Relaxed crystal structures

Mn3CrS6 (R-3), relaxed in r2SCAN:
{"group": "R-3", "cell": {"a": 6.081, "c": 17.095}, "sites": [["Mn", "3a", 0, 0, 0], ["Mn", "6c", 0, 0, 0.323], ["Cr", "3b", 0, 0, 0.5], ["S", "18f", 0.0031, 0.3176, 0.5873]]}

Mn3MoSe6 (R-3), relaxed in r2SCAN:
{"group": "R-3", "cell": {"a": 6.433, "c": 17.371}, "sites": [["Mn", "3a", 0, 0, 0], ["Mn", "6c", 0, 0, 0.3296], ["Mo", "3b", 0, 0, 0.5], ["Se", "18f", 0.0002, 0.3306, 0.5842]]}

Mn3CrSe6 (R-3), relaxed in r2SCAN:
{"group": "R-3", "cell": {"a": 6.409, "c": 17.777}, "sites": [["Mn", "3a", 0, 0, 0], ["Mn", "6c", 0, 0, 0.325], ["Cr", "3b", 0, 0, 0.5], ["Se", "18f", 0.004, 0.3238, 0.5855]]}

Mn3MoS6 (P-1), relaxed in r2SCAN:
{"group": "P-1", "cell": {"a": 6.001, "b": 6.076, "c": 6.484, "alpha": 90.55, "beta": 115.89, "gamma": 118.1}, "sites": [["Mn", "1a", 0, 0, 0], ["Mn", "2i", 0.3516, 0.6783, 0.0205], ["Mo", "1g", 0, 0.5, 0.5], ["S", "2i", 0.1589, 0.7469, 0.2453], ["S", "2i", 0.1628, 0.9037, 0.7559], ["S", "2i", 0.4973, 0.5905, 0.7619]]}

Mn3WS6 (R3), relaxed in r2SCAN:
{"group": "R3", "cell": {"a": 6.217, "c": 16.811}, "sites": [["Mn", "3a", 0, 0, 0], ["Mn", "3a", 0, 0, 0.3151], ["Mn", "3a", 0, 0, 0.6307], ["W", "3a", 0, 0, 0.8206], ["S", "9b", 0.0092, 0.3228, 0.8896], ["S", "9b", 0.029, 0.676, 0.3902]]}

Mn3WSe6 (R3), relaxed in r2SCAN:
{"group": "R3", "cell": {"a": 6.531, "c": 17.527}, "sites": [["Mn", "3a", 0, 0, 0], ["Mn", "3a", 0, 0, 0.3206], ["Mn", "3a", 0, 0, 0.6405], ["W", "3a", 0, 0, 0.8268], ["Se", "9b", 0.0078, 0.3283, 0.8959], ["Se", "9b", 0.0244, 0.6753, 0.398]]}
